Relaxed surfaces of GeSnO4 (Cmmm)

Miller indices refer to the conventional cell with roughly a = 6.5 Å, b = 6.5 Å, c = 3.0 Å. A slab's termination, or an adsorbate's site, needn't be the most stable one. Unless it was free, the lattice is the bulk crystal's, which may come from another functional.

A (110) slab (6 Ge, 24 O and 6 Sn atoms), relaxed in r2SCAN with the first 12 atoms held:
36
Lattice="3.0432 0 0 0 9.1738 0 0 0 27.5423" pbc="T T F"
O 1.522 3.813 11.726
O 1.522 8.4 11.726
Ge 0 0.082 12.567
Ge 0 4.669 12.567
O 1.522 0.938 13.408
O 1.522 5.525 13.408
O 0 3.356 13.904
O 0 7.942 13.904
Sn 1.522 2.417 14.86
Sn 1.522 7.003 14.86
O 0 1.478 15.816
O 0 6.064 15.816
O 0.946 4.029 7.035
O 2.098 8.616 7.035
Ge 2.485 4.42 7.909
Ge 0.558 9.007 7.909
O 1.2 1.295 8.569
O 1.843 5.882 8.569
O 2.806 3.444 9.398
O 0.237 8.031 9.398
Sn 1.351 2.342 10.258
Sn 1.692 6.929 10.258
O 2.92 1.393 11.208
O 0.123 5.98 11.208
O 1.522 3.885 16.331
O 1.521 8.472 16.331
Ge 0 0.169 17.159
Ge 0 4.756 17.159
O 1.522 1.072 17.96
O 1.521 5.658 17.96
O 0 3.571 18.584
O 3.043 8.158 18.584
Sn 1.522 2.442 19.457
Sn 1.521 7.029 19.457
O 0 1.869 20.556
O 0 6.456 20.556

A (010) slab (5 Ge, 20 O and 5 Sn atoms), relaxed in r2SCAN:
30
Lattice="3.0432 0 0 0 6.4286 0 0 0 29.7694" pbc="T T F"
O 1.522 0 7.081
Ge 0 0 8.111
O 0 1.942 8.146
O 0 4.487 8.146
Sn 1.522 3.214 8.464
O 1.522 0 9.503
O 1.522 3.214 10.451
Sn 1.522 0 11.552
O 0 1.356 11.624
O 0 5.072 11.624
Ge 0 3.214 11.677
O 1.522 3.214 12.831
O 1.522 0 13.67
Ge 0 0 14.885
O 0 1.88 14.885
Sn 1.522 3.214 14.885
O 0 4.548 14.885
O 1.522 0 16.099
O 1.522 3.214 16.938
O 0 1.356 18.146
Ge 0 3.214 18.092
O 0 5.072 18.146
Sn 1.522 0 18.218
O 1.522 3.214 19.318
O 1.522 0 20.266
Sn 1.522 3.214 21.305
O 0 1.942 21.624
O 0 4.487 21.624
Ge 0 0 21.658
O 1.522 0 22.689

A (100) slab (5 Ge, 20 O and 5 Sn atoms), relaxed in r2SCAN:
30
Lattice="3.0432 0 0 0 6.5446 0 0 0 29.8171" pbc="T T F"
O 0 0 7.092
Sn 1.522 0 8.305
O 1.522 2.122 8.352
O 1.522 4.422 8.352
Ge 0 3.272 8.599
O 0 0 9.786
O 0 3.272 10.387
Ge 0 0 11.634
O 1.522 1.215 11.686
Sn 1.522 3.272 11.75
O 1.522 5.329 11.686
O 0 3.272 13.052
O 0 0 13.552
Sn 1.522 0 14.909
O 1.522 2.077 14.909
Ge 0 3.272 14.909
O 1.522 4.468 14.909
O 0 0 16.265
O 0 3.272 16.765
O 1.522 1.215 18.131
Sn 1.522 3.272 18.068
O 1.522 5.329 18.131
Ge 0 0 18.183
O 0 3.272 19.43
O 0 0 20.031
Ge 0 3.272 21.218
Sn 1.522 0 21.512
O 1.522 2.122 21.465
O 1.522 4.422 21.465
O 0 0 22.725

A (331) slab (8 Ge, 32 O and 8 Sn atoms), relaxed in r2SCAN:
48
Lattice="4.5869 0 0 0.0821 10.2168 0 0 0 24.1847" pbc="T T F"
O 1.766 1.257 6.925
O 3.666 3.586 7.15
O 3.546 8.175 7.225
O 0.788 6.434 7.259
Sn 2.535 9.754 7.537
Ge 4.586 4.93 7.709
Sn 2.468 2.436 8.414
O 1.33 4.122 8.604
Ge 4.628 7.545 8.611
O 1.009 9.197 8.669
O 3.493 0.694 8.79
O 3.642 5.904 8.893
O 0.988 1.733 9.924
O 1.307 6.867 9.91
O 3.744 8.562 10.031
Ge 0.061 0.058 10.075
O 3.361 3.331 10.081
Sn 2.29 5.066 10.15
Ge 0.049 2.707 11.319
O 1.375 9.613 11.291
O 0.871 4.439 11.415
Sn 2.311 7.824 11.375
O 3.751 1.011 11.452
O 3.258 6.051 11.628
O 1.329 2.107 12.557
O 0.836 7.147 12.733
Sn 2.276 0.334 12.81
O 3.716 3.719 12.769
Ge 4.538 5.452 12.866
O 3.294 8.762 12.894
Sn 2.297 3.092 14.035
O 1.226 4.827 14.104
Ge 4.526 8.1 14.11
O 0.925 9.812 14.154
O 3.28 1.291 14.275
O 3.599 6.425 14.261
O 0.945 2.254 15.292
O 1.093 7.465 15.394
O 3.66 9.178 15.516
Ge 4.546 0.613 15.574
O 3.257 4.036 15.581
Sn 2.119 5.722 15.771
Ge 4.588 3.228 16.475
Sn 2.134 8.621 16.648
O 3.799 1.724 16.926
O 0.921 4.572 17.035
O 1.123 10.2 16.96
O 2.821 6.901 17.26
